Relaxed structures: R-3m YOF(0001) on P63/mmc MoSe2(0001)

7 cells of YOF(0001) on 9 of MoSe2(0001), with [5-4-10] along [11-20]; the film is strained by −0.9% and −0.9% in the plane and +1.0% along its normal. The learned potential PET-MAD placed the film on the substrate, for up to three pairs of terminations. DFT then relaxed up to 6 Å on each side of the interface, with the rest of the substrate held and the rest of the film rigid, and the same atoms of each slab alone.

The interface (42 F, 36 Mo, 42 O, 72 Se and 42 Y atoms), relaxed in r2SCAN+rVV10:
234
Lattice="9.9299 0 0 -4.9649 8.5995 0 0 0 57.6" pbc="T T F"
Se 1.66 0.955 7.015
Se 4.97 0.955 7.015
Se 8.28 0.955 7.015
Se 0.005 3.822 7.015
Se 3.315 3.822 7.015
Se 6.625 3.822 7.015
Se -1.65 6.688 7.015
Se 1.66 6.688 7.015
Se 4.97 6.688 7.015
Mo 0.003 1.91 8.669
Mo 3.313 1.91 8.669
Mo 6.623 1.91 8.669
Mo -1.652 4.777 8.669
Mo 1.658 4.777 8.669
Mo 4.968 4.777 8.669
Mo -3.307 7.643 8.669
Mo 0.003 7.643 8.669
Mo 3.313 7.643 8.669
Se 1.657 0.954 10.318
Se 4.967 0.954 10.318
Se 8.277 0.954 10.318
Se 0.002 3.82 10.318
Se 3.312 3.82 10.318
Se 6.622 3.82 10.318
Se -1.653 6.687 10.318
Se 1.657 6.687 10.318
Se 4.967 6.687 10.318
Se 0 1.911 13.603
Se 3.31 1.911 13.603
Se 6.62 1.911 13.603
Se -1.655 4.777 13.603
Se 1.655 4.777 13.603
Se 4.965 4.777 13.603
Se -3.31 7.644 13.603
Se 0 7.644 13.603
Se 3.31 7.644 13.603
Mo 1.655 0.956 15.262
Mo 4.965 0.956 15.262
Mo 8.275 0.956 15.262
Mo 0 3.822 15.262
Mo 3.31 3.822 15.262
Mo 6.62 3.822 15.262
Mo -1.655 6.689 15.262
Mo 1.655 6.689 15.262
Mo 4.965 6.689 15.262
Se 0 1.911 16.922
Se 3.31 1.911 16.922
Se 6.62 1.911 16.922
Se -1.655 4.777 16.922
Se 1.655 4.777 16.922
Se 4.965 4.777 16.922
Se -3.31 7.644 16.922
Se 0 7.644 16.922
Se 3.31 7.644 16.922
Se 1.655 0.956 20.166
Se 4.965 0.956 20.166
Se 8.275 0.956 20.166
Se 0 3.822 20.166
Se 3.31 3.822 20.166
Se 6.62 3.822 20.166
Se -1.655 6.689 20.166
Se 1.655 6.689 20.166
Se 4.965 6.689 20.166
Mo 0 1.911 21.825
Mo 3.31 1.911 21.825
Mo 6.62 1.911 21.825
Mo -1.655 4.777 21.825
Mo 1.655 4.777 21.825
Mo 4.965 4.777 21.825
Mo -3.31 7.644 21.825
Mo 0 7.644 21.825
Mo 3.31 7.644 21.825
Se 1.655 0.956 23.485
Se 4.965 0.956 23.485
Se 8.275 0.956 23.485
Se 0 3.822 23.485
Se 3.31 3.822 23.485
Se 6.62 3.822 23.485
Se -1.655 6.689 23.485
Se 1.655 6.689 23.485
Se 4.965 6.689 23.485
Se 0.021 1.914 26.693
Se 3.319 1.906 26.689
Se 6.634 1.911 26.692
Se -1.644 4.774 26.697
Se 1.657 4.78 26.684
Se 4.975 4.763 26.681
Se -3.287 7.64 26.685
Se 3.329 7.649 26.676
Se 0.008 7.652 26.688
Mo 1.67 0.949 28.349
Mo 4.979 0.961 28.35
Mo 8.296 0.959 28.343
Mo 3.31 3.82 28.337
Mo 1.669 6.698 28.332
Mo 4.982 6.679 28.327
Mo 0.01 3.824 28.354
Mo 6.63 3.817 28.351
Mo -1.637 6.685 28.35
Se 0.026 1.907 30.01
Se 3.316 1.913 30.006
Se 6.639 1.904 30.009
Se -1.65 4.777 30.014
Se 1.663 4.8 29.992
Se 4.957 4.768 29.986
Se -3.298 7.626 29.996
Se 3.34 7.64 29.973
Se 0.021 7.655 30.002
F 1.454 0.268 32.909
F 5.001 1.475 32.899
F -1.39 2.711 32.898
F 2.181 3.912 32.92
F 5.735 5.183 32.928
F -0.671 6.383 32.904
F 2.854 7.618 32.948
Y 7.125 1.072 33.974
Y 0.748 2.294 33.97
Y 4.294 3.522 33.978
Y -2.086 4.756 33.967
Y 1.454 5.981 33.979
Y 5.006 7.213 33.984
Y -1.38 8.442 33.974
O 9.256 0.662 34.549
O 6.42 3.117 34.55
O 0.04 4.341 34.548
O 3.587 5.57 34.548
O 2.879 1.884 34.556
O -2.794 6.81 34.552
O 0.74 8.03 34.554
O 7.13 1.069 36.237
O 0.747 2.296 36.237
O 4.294 3.526 36.241
O -2.089 4.755 36.234
O 1.458 5.982 36.238
O 5.003 7.212 36.239
O -1.38 8.44 36.244
Y 9.257 0.661 36.811
Y 2.875 1.887 36.814
Y 6.422 3.118 36.811
Y 0.038 4.343 36.81
Y 3.584 5.573 36.812
Y -2.797 6.803 36.812
Y 0.746 8.031 36.813
F 1.454 0.249 37.874
F 5.005 1.48 37.874
F -1.381 2.707 37.873
F 2.165 3.936 37.873
F 5.713 5.165 37.873
F -0.67 6.39 37.873
F 2.876 7.621 37.873
F 9.259 0.659 39.239
F 2.875 1.888 39.239
F 6.422 3.116 39.239
F 0.038 4.345 39.239
F 3.584 5.573 39.239
F -2.799 6.802 39.239
F 0.747 8.03 39.239
Y 1.457 0.25 40.303
Y 5.003 1.478 40.303
Y -1.38 2.707 40.303
Y 2.166 3.935 40.303
Y 5.712 5.164 40.303
Y -0.671 6.393 40.303
Y 2.875 7.621 40.303
O 7.13 1.069 40.872
O 0.747 2.297 40.872
O 4.293 3.526 40.872
O -2.091 4.754 40.872
O 1.456 5.983 40.872
O 5.002 7.211 40.872
O -1.381 8.44 40.872
O 1.457 0.25 42.592
O 5.003 1.478 42.592
O -1.38 2.707 42.592
O 2.166 3.935 42.592
O 5.713 5.164 42.592
O -0.671 6.392 42.592
O 2.875 7.621 42.592
Y 7.131 1.069 43.161
Y 0.748 2.297 43.161
Y 4.294 3.526 43.161
Y -2.09 4.754 43.161
Y 1.457 5.983 43.161
Y 5.003 7.211 43.161
Y -1.38 8.44 43.161
F 9.259 0.659 44.224
F 2.875 1.887 44.224
F 6.421 3.116 44.224
F 0.038 4.344 44.224
F 3.584 5.573 44.224
F -2.799 6.801 44.224
F 0.747 8.03 44.224
F 7.131 1.069 45.578
F 0.747 2.297 45.578
F 4.294 3.526 45.578
F -2.09 4.754 45.578
F 1.457 5.983 45.578
F 5.003 7.211 45.578
F -1.38 8.44 45.578
Y 9.258 0.66 46.652
Y 2.875 1.888 46.652
Y 6.421 3.117 46.652
Y 0.038 4.345 46.652
Y 3.584 5.574 46.652
Y -2.799 6.802 46.652
Y 0.747 8.031 46.652
O 1.456 0.25 47.227
O 5.003 1.478 47.227
O -1.381 2.707 47.227
O 2.166 3.935 47.227
O 5.712 5.164 47.227
O -0.671 6.392 47.227
O 2.875 7.621 47.227
O 9.26 0.658 48.914
O 2.877 1.887 48.914
O 6.423 3.115 48.914
O 0.04 4.344 48.914
O 3.586 5.572 48.914
O -2.797 6.801 48.914
O 0.749 8.029 48.914
Y 1.457 0.249 49.497
Y 5.003 1.477 49.497
Y -1.38 2.706 49.497
Y 2.166 3.934 49.497
Y 5.713 5.163 49.497
Y -0.671 6.391 49.497
Y 2.875 7.62 49.497
F 7.133 1.07 50.578
F 0.75 2.299 50.578
F 4.296 3.527 50.578
F -2.088 4.756 50.578
F 1.459 5.984 50.578
F 5.005 7.213 50.578
F -1.378 8.441 50.578

The strained slab of R-3m YOF(0001) alone (42 F, 42 O and 42 Y atoms), relaxed in r2SCAN+rVV10:
126
Lattice="9.9299 0 0 -4.9649 8.5995 0 0 0 30.72" pbc="T T F"
F 1.458 0.251 6.529
F 5.005 1.48 6.529
F -1.379 2.708 6.528
F 2.168 3.936 6.529
F 5.714 5.165 6.529
F -0.67 6.393 6.528
F 2.877 7.622 6.529
Y 7.132 1.07 7.609
Y 0.749 2.298 7.609
Y 4.295 3.527 7.609
Y -2.088 4.755 7.609
Y 1.458 5.984 7.609
Y 5.004 7.212 7.609
Y -1.379 8.441 7.609
O 9.26 0.66 8.187
O 2.876 1.889 8.187
O 6.423 3.118 8.187
O 0.04 4.346 8.187
O 3.586 5.574 8.187
O -2.798 6.803 8.187
O 0.749 8.031 8.187
O 7.132 1.07 9.873
O 0.749 2.298 9.873
O 4.295 3.527 9.873
O -2.088 4.755 9.873
O 1.458 5.984 9.873
O 5.004 7.212 9.873
O -1.379 8.441 9.873
Y 9.26 0.66 10.449
Y 2.876 1.889 10.449
Y 6.423 3.118 10.449
Y 0.039 4.346 10.449
Y 3.586 5.574 10.449
Y -2.798 6.803 10.449
Y 0.748 8.031 10.449
F 1.458 0.251 11.512
F 5.004 1.479 11.512
F -1.38 2.708 11.512
F 2.167 3.936 11.512
F 5.713 5.165 11.511
F -0.67 6.393 11.512
F 2.876 7.622 11.512
F 9.26 0.66 12.879
F 2.876 1.888 12.879
F 6.423 3.117 12.879
F 0.039 4.345 12.879
F 3.585 5.574 12.879
F -2.798 6.802 12.879
F 0.748 8.031 12.879
Y 1.458 0.251 13.942
Y 5.004 1.479 13.942
Y -1.379 2.708 13.942
Y 2.167 3.936 13.942
Y 5.713 5.165 13.942
Y -0.67 6.393 13.942
Y 2.876 7.622 13.942
O 7.131 1.07 14.511
O 0.748 2.298 14.511
O 4.294 3.527 14.511
O -2.09 4.755 14.511
O 1.457 5.984 14.511
O 5.003 7.212 14.511
O -1.38 8.441 14.511
O 1.458 0.251 16.231
O 5.004 1.479 16.231
O -1.379 2.708 16.231
O 2.167 3.936 16.231
O 5.713 5.165 16.231
O -0.67 6.393 16.231
O 2.876 7.621 16.231
Y 7.132 1.07 16.8
Y 0.749 2.298 16.8
Y 4.295 3.527 16.8
Y -2.089 4.755 16.8
Y 1.458 5.984 16.8
Y 5.004 7.212 16.8
Y -1.379 8.441 16.8
F 9.26 0.66 17.864
F 2.876 1.888 17.864
F 6.423 3.117 17.864
F 0.039 4.345 17.864
F 3.585 5.574 17.864
F -2.798 6.802 17.864
F 0.748 8.031 17.864
F 7.132 1.069 19.218
F 0.748 2.298 19.218
F 4.295 3.526 19.218
F -2.089 4.755 19.218
F 1.458 5.983 19.218
F 5.004 7.212 19.218
F -1.379 8.44 19.218
Y 9.259 0.66 20.292
Y 2.876 1.889 20.292
Y 6.422 3.117 20.292
Y 0.039 4.346 20.292
Y 3.585 5.574 20.292
Y -2.798 6.803 20.292
Y 0.748 8.031 20.292
O 1.457 0.251 20.866
O 5.004 1.479 20.866
O -1.38 2.708 20.866
O 2.167 3.936 20.866
O 5.713 5.165 20.866
O -0.67 6.393 20.866
O 2.876 7.622 20.866
O 9.261 0.659 22.554
O 2.878 1.887 22.554
O 6.424 3.116 22.554
O 0.041 4.344 22.554
O 3.587 5.573 22.554
O -2.796 6.801 22.554
O 0.75 8.03 22.554
Y 1.458 0.249 23.136
Y 5.004 1.478 23.136
Y -1.379 2.706 23.136
Y 2.167 3.935 23.136
Y 5.714 5.163 23.136
Y -0.67 6.392 23.136
Y 2.877 7.62 23.136
F 7.134 1.071 24.218
F 0.75 2.3 24.218
F 4.297 3.528 24.218
F -2.087 4.757 24.218
F 1.46 5.985 24.218
F 5.006 7.214 24.218
F -1.377 8.442 24.218
